Relaxed crystal structures

MgAlCrO4 (P-4m2), relaxed in r2SCAN+U:
{"group": "P-4m2", "cell": {"a": 5.807, "c": 8.222}, "sites": [["Mg", "1b", 0.5, 0.5, 0], ["Mg", "1d", 0, 0, 0.5], ["Mg", "2g", 0, 0.5, 0.2577], ["Cr", "4j", 0.2524, 0, 0.1272], ["Al", "4k", 0.2514, 0.5, 0.6215], ["O", "4j", 0.2304, 0, 0.8845], ["O", "4k", 0.2351, 0.5, 0.8529], ["O", "4j", 0.2821, 0, 0.3697], ["O", "4k", 0.279, 0.5, 0.3905]]}

SrCrRhO4 (P21/m), relaxed in r2SCAN+U:
{"group": "P2_1/m", "cell": {"a": 11.519, "b": 6.036, "c": 5.238, "beta": 90.19}, "sites": [["Sr", "2e", 0.7515, 0.25, 0.3583], ["Sr", "2e", 0.2514, 0.25, 0.0408], ["Cr", "2d", 0.5, 0, 0.5], ["Cr", "2e", 0.5084, 0.25, -0.0067], ["Rh", "2c", 0, 0, 0.5], ["Rh", "2e", 0.9964, 0.25, -0.0004], ["O", "2e", 0.4185, 0.25, 0.3237], ["O", "2e", 0.5911, 0.25, 0.6613], ["O", "4f", 0.5933, 0.5029, 0.1656], ["O", "2e", 0.0897, 0.25, 0.3336], ["O", "2e", 0.9067, 0.25, 0.6678], ["O", "4f", 0.9044, 0.5032, 0.1651]]}

MgGaCrO4 (P-4m2), relaxed in r2SCAN+U:
{"group": "P-4m2", "cell": {"a": 5.9, "c": 8.344}, "sites": [["Mg", "1b", 0.5, 0.5, 0], ["Mg", "1d", 0, 0, 0.5], ["Mg", "2g", 0, 0.5, 0.2509], ["Cr", "4j", 0.2508, 0, 0.1239], ["Ga", "4k", 0.25, 0.5, 0.6247], ["O", "4j", 0.2273, 0, 0.8852], ["O", "4k", 0.2292, 0.5, 0.8629], ["O", "4j", 0.2733, 0, 0.3639], ["O", "4k", 0.2726, 0.5, 0.3864]]}

ZnAlCrO4 (P-4m2), relaxed in r2SCAN+U:
{"group": "P-4m2", "cell": {"a": 5.799, "c": 8.213}, "sites": [["Zn", "1b", 0.5, 0.5, 0], ["Zn", "1d", 0, 0, 0.5], ["Zn", "2g", 0, 0.5, 0.2583], ["Cr", "4j", 0.2523, 0, 0.1269], ["Al", "4k", 0.2512, 0.5, 0.6217], ["O", "4j", 0.2299, 0, 0.8847], ["O", "4k", 0.2348, 0.5, 0.8528], ["O", "4j", 0.2832, 0, 0.3692], ["O", "4k", 0.2799, 0.5, 0.3909]]}

CaCrRhO4 (P21/m), relaxed in r2SCAN+U:
{"group": "P2_1/m", "cell": {"a": 10.942, "b": 5.98, "c": 5.187, "beta": 90.11}, "sites": [["Ca", "2e", 0.7507, 0.25, 0.3528], ["Ca", "2e", 0.2514, 0.25, 0.0334], ["Cr", "2d", 0.5, 0, 0.5], ["Cr", "2e", 0.5102, 0.25, -0.0094], ["Rh", "2c", 0, 0, 0.5], ["Rh", "2e", 0.9942, 0.25, -0.0038], ["O", "2e", 0.4138, 0.25, 0.3173], ["O", "2e", 0.597, 0.25, 0.6547], ["O", "4f", 0.5997, 0.5032, 0.1651], ["O", "2e", 0.0946, 0.25, 0.3263], ["O", "2e", 0.8989, 0.25, 0.6608], ["O", "4f", 0.8971, 0.5031, 0.1653]]}

MgAlCrO4 (P-4m2), relaxed in r2SCANh:
{"group": "P-4m2", "cell": {"a": 5.79, "c": 8.195}, "sites": [["Mg", "1b", 0.5, 0.5, 0], ["Mg", "1d", 0, 0, 0.5], ["Mg", "2g", 0, 0.5, 0.2576], ["Cr", "4j", 0.2524, 0, 0.127], ["Al", "4k", 0.2513, 0.5, 0.6216], ["O", "4j", 0.2301, 0, 0.8847], ["O", "4k", 0.2345, 0.5, 0.8533], ["O", "4j", 0.2821, 0, 0.3693], ["O", "4k", 0.279, 0.5, 0.3904]]}

MgAlCrO4 (P4122), relaxed in r2SCAN+U:
{"group": "P4_122", "cell": {"a": 5.821, "c": 8.182}, "sites": [["Cr", "4a", 0, 0.2541, 0], ["Al", "4b", 0.5, 0.2558, 0], ["Mg", "4c", 0.2507, 0.2507, 0.375], ["O", "8d", 0.9693, 0.2601, 0.2434], ["O", "8d", 0.5213, 0.2589, 0.2336]]}
